Relaxed crystal structures

RuSiO6 (P-421m), relaxed in r2SCAN+rVV10:
{"group": "P-42_1m", "cell": {"a": 4.047, "c": 12.191}, "sites": [["Ru", "2c", 0, 0.5, 0.3307], ["Si", "2a", 0, 0, 0], ["O", "4e", 0.2392, 0.7392, 0.4109], ["O", "4e", 0.2497, 0.7497, 0.0669], ["O", "4e", 0.2611, 0.7611, 0.7497]]}

RuSiO6 (P-3), relaxed in r2SCAN+rVV10:
{"group": "P-3", "cell": {"a": 5.141, "c": 21.212}, "sites": [["Si", "2d", "1/3", "2/3", 0.0759], ["Si", "2d", "1/3", "2/3", 0.924], ["O", "2d", "1/3", "2/3", 0], ["O", "6g", 0.5694, 0, 0.1006], ["Ru", "2c", 0, 0, 0.2499], ["O", "2c", 0, 0, 0.3295], ["O", "6g", 0.3122, 0.0076, 0.2236], ["Ru", "2d", "1/3", "2/3", 0.4156], ["O", "2d", "1/3", "2/3", 0.336], ["O", "6g", 0.0211, 0.6599, 0.4417]]}

RuSiO6 (P-1), relaxed in r2SCAN+rVV10:
{"group": "P-1", "cell": {"a": 5.233, "b": 5.231, "c": 17.401, "alpha": 90.59, "beta": 89.94, "gamma": 119.46}, "sites": [["Ru", "2i", -0.0093, 0.3389, 0.1229], ["Ru", "2i", 0.6682, 0.6622, 0.123], ["Si", "2i", -0.0121, 0.002, 0.2859], ["Si", "2i", 0.3269, 0.6631, 0.2859], ["O", "2i", 0.954, 0.6237, 0.0675], ["O", "2i", 0.3356, 0.3882, 0.0728], ["O", "2i", 0.719, 0.0049, 0.0725], ["O", "2i", 0.7303, 0.4027, 0.1881], ["O", "2i", 0.9741, 0.0096, 0.1916], ["O", "2i", 0.3368, 0.647, 0.1915], ["O", "2i", 0.1772, 0.853, 0.3125], ["O", "2i", 0.1403, 0.3344, 0.3182], ["O", "2i", 0.6582, 0.816, 0.3182], ["O", "2i", 0.0026, -0.0044, 0.4654], ["O", "2i", 0.6671, 0.3285, 0.4426], ["O", "2i", 0.6673, 0.3336, 0.5119]]}

RuSiO5 (C2/c), relaxed in r2SCAN+rVV10:
{"group": "C2/c", "cell": {"a": 6.527, "b": 8.21, "c": 7.027, "beta": 114.56}, "sites": [["Ru", "4b", 0, 0.5, 0], ["Si", "4e", 0, 0.1758, 0.25], ["O", "8f", 0.1941, 0.0646, 0.4185], ["O", "8f", 0.1012, 0.2932, 0.122], ["O", "4e", 0, 0.5715, 0.25]]}

RuSiO6 (Cm), relaxed in r2SCAN+rVV10:
{"group": "Cm", "cell": {"a": 5.279, "b": 9.038, "c": 17.455, "beta": 90.76}, "sites": [["Ru", "4b", 0, 0.1613, 0], ["Ru", "4b", 0.1503, 0.3385, 0.3886], ["Si", "4b", 0.1682, 0.3305, 0.8376], ["Si", "4b", 0.3182, 0.1692, 0.2263], ["O", "2a", 0.0969, 0, 0.9352], ["O", "2a", 0.1526, 0, 0.5856], ["O", "2a", 0.1559, 0, 0.6548], ["O", "2a", 0.2936, 0, 0.1999], ["O", "2a", 0.5291, 0, 0.4444], ["O", "2a", 0.6462, 0, 0.8114], ["O", "2a", 0.7483, 0, 0.3239], ["O", "2a", 0.8799, 0, 0.0563], ["O", "4b", 0.0773, 0.2608, 0.195], ["O", "4b", 0.1564, 0.3331, 0.6533], ["O", "4b", 0.1589, 0.3318, 0.5842], ["O", "4b", 0.1727, 0.3186, 0.9319], ["O", "4b", 0.3046, 0.1912, 0.0499], ["O", "4b", 0.3228, 0.181, 0.3206], ["O", "4b", 0.4263, 0.2599, 0.8058], ["O", "4b", 0.4539, 0.3079, 0.439]]}

RuSiO6 (C2), relaxed in r2SCAN+rVV10:
{"group": "C2", "cell": {"a": 8.626, "b": 5.121, "c": 54.002, "beta": 89.63}, "sites": [["Si", "4c", 0.2422, 0.8049, 0.0166], ["Si", "4c", 0.0099, 0.5097, 0.0494], ["Si", "4c", 0.2616, 0.265, 0.0826], ["Si", "4c", 0.317, 0.5227, 0.1301], ["Si", "4c", 0.1606, 0.0286, 0.1301], ["O", "4c", 0.2147, 0.0855, 0.0038], ["O", "4c", 0.0832, 0.7244, 0.0307], ["O", "4c", 0.8865, 0.325, 0.0354], ["O", "4c", 0.1509, 0.3344, 0.0597], ["O", "4c", 0.9238, 0.6529, 0.0722], ["O", "4c", 0.2989, 0.5158, 0.1], ["O", "4c", 0.175, 0.053, 0.1002], ["O", "4c", 0.1969, 0.3128, 0.1418], ["O", "4c", 0.2839, 0.8146, 0.1397], ["O", "4c", 0.4894, 0.4332, 0.1376], ["Ru", "4c", -0.0109, 0.4912, 0.1985], ["O", "4c", -0.0068, 0.4791, 0.2297], ["O", "4c", -0.0102, 0.1859, 0.187], ["O", "4c", 0.1453, 0.6546, 0.188], ["O", "4c", 0.8275, 0.6461, 0.1893], ["Ru", "4c", 0.3306, 0.4856, 0.2657], ["O", "4c", 0.3318, 0.4845, 0.2344], ["O", "4c", 0.3282, 0.1759, 0.276], ["O", "4c", 0.4906, 0.6377, 0.2759], ["O", "4c", 0.1723, 0.6444, 0.276], ["Ru", "4c", 0.6614, 0.4911, 0.3324], ["O", "4c", 0.6618, 0.4922, 0.3636], ["O", "4c", 0.6634, 0.8007, 0.322], ["O", "4c", 0.8193, 0.3323, 0.3219], ["O", "4c", 0.501, 0.3389, 0.3223], ["Ru", "4c", -0.0003, 0.491, 0.3996], ["O", "4c", -0.0005, 0.4921, 0.3684], ["O", "4c", -0.0023, 0.8006, 0.41], ["O", "4c", 0.1601, 0.3388, 0.4097], ["O", "4c", 0.8417, 0.3322, 0.4101], ["Ru", "4c", 0.331, 0.4851, 0.4664], ["O", "4c", 0.3311, 0.4839, 0.4976], ["O", "4c", 0.333, 0.1755, 0.456], ["O", "4c", 0.4889, 0.6439, 0.4559], ["O", "4c", 0.1705, 0.6373, 0.4563]]}

RuSiO6 (P-1), relaxed in r2SCAN+rVV10:
{"group": "P-1", "cell": {"a": 5.247, "b": 5.233, "c": 19.13, "alpha": 90.87, "beta": 92.88, "gamma": 119.32}, "sites": [["Ru", "2i", 0.3411, 0.6589, 0.0001], ["Si", "2i", 0.695, 1.022, 0.1445], ["Si", "2i", 1.0338, 0.6835, 0.144], ["O", "2i", 0.3804, 0.3756, 0.0533], ["O", "2i", 0.6607, 0.0165, 0.0584], ["O", "2i", 0.0206, 0.6555, 0.0581], ["O", "2i", 0.868, 0.8539, 0.169], ["O", "2i", 0.8743, 0.3582, 0.1736], ["O", "2i", 0.3714, 0.8591, 0.1731], ["Ru", "2i", 0.6644, 0.994, 0.405], ["O", "2i", 0.6533, 0.9943, 0.3169], ["O", "2i", 0.3638, 0.9958, 0.432], ["O", "2i", 0.6695, 0.6907, 0.4309], ["O", "2i", 0.9691, 0.2952, 0.4373], ["O", "2i", 0.4161, 0.3853, 0.2544], ["O", "2i", 0.284, 0.3015, 0.3066]]}

Ru2Si2O9 (P1), relaxed in r2SCAN+rVV10:
{"group": "P1", "cell": {"a": 5.186, "b": 5.219, "c": 6.934, "alpha": 73.77, "beta": 95.94, "gamma": 119.88}, "sites": [["Ru", "1a", 0.32, 0.68, 0], ["Ru", "1a", 0.6727, 0.3324, -0.0039], ["Si", "1a", 0.3314, 0.2018, 0.4243], ["Si", "1a", 0.6533, 0.8062, 0.5715], ["O", "1a", 0.3635, 0.3123, 0.175], ["O", "1a", 0.6311, 0.7019, 0.8211], ["O", "1a", 0.6203, 0.9489, 0.1412], ["O", "1a", -0.013, 0.5616, 0.1545], ["O", "1a", 0.3704, 0.0629, 0.856], ["O", "1a", 0.0054, 0.4482, 0.8425], ["O", "1a", 0.542, 0.053, 0.4993], ["O", "1a", 0.4394, 0.5023, 0.4995], ["O", "1a", -0.0081, 0.9545, 0.4954]]}

RuSiO6 (P-1), relaxed in r2SCAN+rVV10:
{"group": "P-1", "cell": {"a": 5.234, "b": 5.234, "c": 34.859, "alpha": 92.44, "beta": 92.04, "gamma": 119.4}, "sites": [["Ru", "2i", 1.0193, 0.3666, 0.0615], ["Ru", "2i", 0.6968, 0.6901, 0.0615], ["Si", "2i", 1.0545, 1.0656, 0.143], ["Si", "2i", 0.3928, 0.7273, 0.143], ["O", "2i", 0.9695, 0.6388, 0.0338], ["O", "2i", 0.3528, 0.4053, 0.0364], ["O", "2i", 0.7363, 0.0217, 0.0363], ["O", "2i", 0.7741, 0.445, 0.0941], ["O", "2i", 1.0191, 0.0521, 0.0958], ["O", "2i", 0.3808, 0.6904, 0.0958], ["O", "2i", 0.2517, 0.9249, 0.1565], ["O", "2i", 0.2125, 0.4052, 0.1589], ["O", "2i", 0.7319, 0.8857, 0.1589], ["Ru", "2i", 0.7496, 0.1035, 0.2568], ["Ru", "2i", 0.4271, 0.4259, 0.2568], ["Si", "2i", 0.7842, 0.8019, 0.3383], ["Si", "2i", 1.1231, 0.463, 0.3383], ["O", "2i", 0.6969, 0.3724, 0.2285], ["O", "2i", 0.0823, 0.1405, 0.2318], ["O", "2i", 0.4649, 0.7579, 0.2318], ["O", "2i", 0.5052, 0.1826, 0.2894], ["O", "2i", 0.7492, 0.7887, 0.291], ["O", "2i", 0.1112, 0.4265, 0.291], ["O", "2i", 0.9762, 0.6554, 0.3517], ["O", "2i", 0.9471, 1.1412, 0.3544], ["O", "2i", 0.4618, 0.6263, 0.3544], ["O", "2i", 0.8249, 0.8358, 0.4302], ["O", "2i", 0.8344, 0.8565, 0.4648], ["O", "2i", 1.17, 0.5139, 0.4348], ["O", "2i", 0.1956, 0.54, 0.4695], ["O", "2i", 0.4981, 1.1686, 0.4147], ["O", "2i", 0.5056, 0.1854, 0.4494]]}

RuSiO6 (P-3), relaxed in r2SCAN+U+rVV10:
{"group": "P-3", "cell": {"a": 5.141, "c": 21.203}, "sites": [["Si", "2d", "1/3", "2/3", 0.076], ["Si", "2d", "1/3", "2/3", 0.924], ["O", "2d", "1/3", "2/3", 0], ["O", "6g", 0.5694, 0, 0.1007], ["Ru", "2c", 0, 0, 0.25], ["O", "2c", 0, 0, 0.3297], ["O", "6g", 0.3124, 0.0077, 0.2236], ["Ru", "2d", "1/3", "2/3", 0.4156], ["O", "2d", "1/3", "2/3", 0.3359], ["O", "6g", 0.021, 0.66, 0.4417]]}

RuSiO6 (P-1), relaxed in r2SCAN+U+rVV10:
{"group": "P-1", "cell": {"a": 5.23, "b": 5.228, "c": 17.428, "alpha": 90.72, "beta": 89.86, "gamma": 119.59}, "sites": [["Ru", "2i", -0.0101, 0.3374, 0.1235], ["Ru", "2i", 0.6676, 0.6606, 0.1236], ["Si", "2i", -0.0112, 0.0033, 0.2862], ["Si", "2i", 0.3276, 0.6647, 0.2861], ["O", "2i", 0.9558, 0.624, 0.0679], ["O", "2i", 0.3355, 0.3849, 0.0717], ["O", "2i", 0.7173, 0.0035, 0.0713], ["O", "2i", 0.7207, 0.3928, 0.1881], ["O", "2i", 0.9743, 0.0095, 0.192], ["O", "2i", 0.3371, 0.647, 0.1919], ["O", "2i", 0.1775, 0.8541, 0.3127], ["O", "2i", 0.1408, 0.3359, 0.3186], ["O", "2i", 0.6588, 0.8174, 0.3186], ["O", "2i", 0.0024, -0.0049, 0.4655], ["O", "2i", 0.6666, 0.3285, 0.4432], ["O", "2i", 0.6671, 0.3334, 0.5124]]}

RuSiO6 (P21/c), relaxed in r2SCAN+rVV10:
{"group": "P2_1/c", "cell": {"a": 20.279, "b": 5.223, "c": 9.146, "beta": 90.6}, "sites": [["Ru", "4e", 0.0811, 0.1595, 0.3647], ["Ru", "4e", 0.2466, 0.6182, 0.6372], ["Si", "4e", 0.4203, 0.0059, 0.3323], ["Si", "4e", 0.4208, 0.5051, 0.1636], ["O", "4e", 0.0309, 0.2482, 1.0002], ["O", "4e", 0.0405, 0.544, 0.7532], ["O", "4e", 0.1071, 0.0826, 0.7706], ["O", "4e", 0.1467, 0.4929, 0.9381], ["O", "4e", 0.1678, 0.5382, 0.5969], ["O", "4e", 0.2533, 0.5613, 0.1499], ["O", "4e", 0.2674, 0.0144, 0.2989], ["O", "4e", 0.2964, -0.0088, 1.0051], ["O", "4e", 0.3939, 0.5016, 0.9974], ["O", "4e", 0.3943, 0.2412, 0.7501], ["O", "4e", 0.394, 0.7406, 0.7431], ["O", "4e", 0.4998, 0.0052, 0.335]]}
